Relaxed structures: GaAs0.0625Sb0.9375/AlAs on Al0.4375Ga0.5625As0.5625Sb0.4375(110)

Each layer is strained to the substrate's lattice, and an alloy is one quasirandom cell.

Bulk GaAs0.0625Sb0.9375, strained in its (110) plane (GaAs0.0625Sb0.9375), relaxed in r2SCAN+rVV10:
{"group": "Pmm2", "cell": {"a": 8.296, "b": 8.802, "c": 11.732}, "sites": [["As", "1d", 0.5, 0.5, 0.877], ["Ga", "2e", 0.251, 0, 0.7475], ["Ga", "2e", 0.2518, 0, 0.2452], ["Ga", "2f", 0.2498, 0.5, 0.2474], ["Ga", "2f", 0.2616, 0.5, 0.7546], ["Ga", "2g", 0, 0.2503, 0.9974], ["Ga", "2g", 0, 0.2516, 0.4998], ["Ga", "2h", 0.5, 0.2498, 0.4975], ["Ga", "2h", 0.5, 0.2615, 0.991], ["Sb", "1a", 0, 0, 0.3772], ["Sb", "1a", 0, 0, 0.8772], ["Sb", "1b", 0, 0.5, 0.3778], ["Sb", "1b", 0, 0.5, 0.8771], ["Sb", "1c", 0.5, 0, 0.3773], ["Sb", "1c", 0.5, 0, 0.8786], ["Sb", "1d", 0.5, 0.5, 0.3775], ["Sb", "4i", 0.252, 0.2519, 0.6298], ["Sb", "4i", 0.2522, 0.252, 0.1252]]}

Bulk AlAs, strained in its (110) plane (AlAs), relaxed in r2SCAN+rVV10:
{"group": "Imm2", "cell": {"a": 3.936, "b": 4.148, "c": 5.866}, "sites": [["Al", "2a", 0, 0, 0.2531], ["As", "2b", 0, 0.5, 0.4969]]}

A superlattice of the two layers (32 Al, 34 As, 32 Ga and 30 Sb atoms), relaxed in r2SCAN:
128
Lattice="8.2958 0 0 0 11.732 0 0 0 33.3501" pbc="T T T"
Ga 4.148 0.093 1.037
Ga 0 5.955 1.03
Sb 2.054 4.366 1.096
Sb 6.242 4.366 1.096
Ga 4.148 5.916 1.067
Sb 2.055 10.292 1.1
Sb 6.241 10.292 1.1
Ga 0 0.168 1.16
As 0 1.49 3.278
Sb 4.148 1.482 3.266
Ga 1.979 2.936 3.301
Ga 6.317 2.936 3.301
Sb 0 7.344 3.262
Sb 4.148 7.337 3.274
Ga 2.077 8.882 3.298
Ga 6.219 8.882 3.298
Ga 0 0.148 5.38
Ga 4.148 0.077 5.478
Sb 2.056 4.387 5.489
Sb 6.24 4.387 5.489
Ga 0 5.944 5.48
Ga 4.148 5.911 5.472
Sb 2.056 10.304 5.486
Sb 6.239 10.304 5.486
Sb 0 1.46 7.689
Sb 4.148 1.482 7.689
Ga 2.063 3.002 7.704
Ga 6.233 3.002 7.704
Sb 0 7.346 7.689
Sb 4.148 7.348 7.689
Ga 2.059 8.897 7.704
Ga 6.237 8.897 7.704
Ga 4.148 0.073 9.897
Sb 2.056 4.385 9.923
Sb 6.24 4.385 9.923
Ga 0 5.939 9.895
Ga 4.148 5.91 9.903
Sb 2.056 10.303 9.926
Sb 6.239 10.303 9.926
Ga 0 0.146 9.995
As 0 1.491 12.084
Sb 4.148 1.486 12.096
Ga 1.979 2.927 12.115
Ga 6.317 2.927 12.115
Sb 0 7.347 12.098
Sb 4.148 7.339 12.091
Ga 2.077 8.874 12.118
Ga 6.219 8.874 12.118
Ga 0 0.166 14.177
Ga 4.148 0.091 14.301
Sb 2.053 4.381 14.316
Sb 6.243 4.381 14.316
Ga 4.148 5.908 14.274
Ga 0 5.953 14.306
Sb 2.054 10.312 14.31
Sb 6.242 10.311 14.31
Sb 0 1.459 16.48
Sb 4.148 1.47 16.527
Sb 0 7.334 16.525
Sb 4.148 7.334 16.483
Ga 2.067 8.91 16.548
Ga 6.229 8.91 16.548
Ga 2.068 3.031 16.571
Ga 6.227 3.031 16.571
As 2.076 4.395 18.624
As 6.22 4.395 18.624
Al 4.148 5.778 18.647
As 2.076 10.25 18.618
As 6.22 10.25 18.618
Al 0 11.626 18.636
Al 0 5.768 18.666
Al 4.148 11.631 18.662
As 0 1.446 20.563
As 4.148 1.448 20.582
Al 2.075 2.863 20.558
Al 6.221 2.863 20.558
As 0 7.315 20.585
As 4.148 7.315 20.578
Al 2.074 8.727 20.561
Al 6.222 8.727 20.561
As 2.073 4.378 22.523
As 6.222 4.378 22.523
Al 0 5.807 22.541
Al 4.148 5.807 22.538
As 2.074 10.246 22.522
As 6.222 10.246 22.522
Al 0 11.677 22.532
Al 4.148 11.675 22.54
As 0 1.448 24.504
As 4.148 1.449 24.503
Al 2.074 2.878 24.493
Al 6.222 2.878 24.493
As 0 7.315 24.503
As 4.148 7.315 24.503
Al 2.073 8.746 24.493
Al 6.222 8.746 24.493
As 2.073 4.38 26.459
As 6.222 4.38 26.459
Al 0 5.811 26.467
Al 4.148 5.811 26.47
As 2.074 10.249 26.459
As 6.222 10.249 26.459
Al 0 11.679 26.476
Al 4.148 11.678 26.468
As 4.148 1.445 28.438
Al 2.075 2.875 28.424
Al 6.221 2.875 28.424
As 0 7.312 28.435
As 4.148 7.312 28.441
Al 2.074 8.74 28.422
Al 6.222 8.74 28.422
As 0 1.443 28.458
As 2.076 4.385 30.38
As 6.22 4.385 30.38
Al 0 5.794 30.395
Al 4.148 5.803 30.411
As 2.076 10.242 30.384
As 6.22 10.242 30.384
Al 0 11.654 30.427
Al 4.148 11.658 30.398
As 4.148 1.454 32.331
Al 2.07 2.827 32.292
Al 6.225 2.827 32.292
As 0 7.32 32.332
Al 2.068 8.704 32.314
Al 6.228 8.704 32.314
As 0 1.449 32.377
As 4.148 7.316 32.371
